Relaxed crystal structures

SrNi4As2 (R-3m), relaxed in r2SCAN:
{"group": "R-3m", "cell": {"a": 3.987, "c": 23.646}, "sites": [["Sr", "3a", 0, 0, 0], ["Ni", "6c", 0, 0, 0.1455], ["Ni", "6c", 0, 0, 0.4463], ["As", "6c", 0, 0, 0.2442]]}

SrNi4As2 (P42/mnm), relaxed in r2SCAN:
{"group": "P4_2/mnm", "cell": {"a": 7.511, "c": 3.656}, "sites": [["Sr", "2b", 0, 0, 0.5], ["Ni", "8i", 0.348, 0.9179, 0], ["As", "4f", 0.2235, 0.2235, 0]]}

SrNi4As2 (R-3m), relaxed in PBEsol:
{"group": "R-3m", "cell": {"a": 3.974, "c": 23.319}, "sites": [["Sr", "3a", 0, 0, 0], ["Ni", "6c", 0, 0, 0.1448], ["Ni", "6c", 0, 0, 0.4457], ["As", "6c", 0, 0, 0.2445]]}

BeCdSn2As4 (I-42m), relaxed in r2SCAN:
{"group": "I-42m", "cell": {"a": 5.901, "c": 11.493}, "sites": [["Be", "2a", 0, 0, 0], ["Cd", "2b", 0, 0, 0.5], ["Sn", "4d", 0, 0.5, 0.25], ["As", "8i", 0.2243, 0.2243, 0.1116]]}

La3Pd4As4 (Immm), relaxed in r2SCAN:
{"group": "Immm", "cell": {"a": 4.243, "b": 4.354, "c": 25.323}, "sites": [["La", "2a", 0, 0, 0], ["La", "4j", 0.5, 0, 0.3482], ["Pd", "4i", 0, 0, 0.2519], ["Pd", "4j", 0.5, 0, 0.0949], ["As", "4i", 0, 0, 0.4493], ["As", "4j", 0.5, 0, 0.1929]]}

ZrCuSiAs (P4/nmm), relaxed in PBEsol:
{"group": "P4/nmm", "origin": 2, "cell": {"a": 3.636, "c": 9.505}, "sites": [["Zr", "2c", 0.25, 0.25, 0.2756], ["Cu", "2a", 0.75, 0.25, 0], ["Si", "2b", 0.75, 0.25, 0.5], ["As", "2c", 0.25, 0.25, 0.822]]}
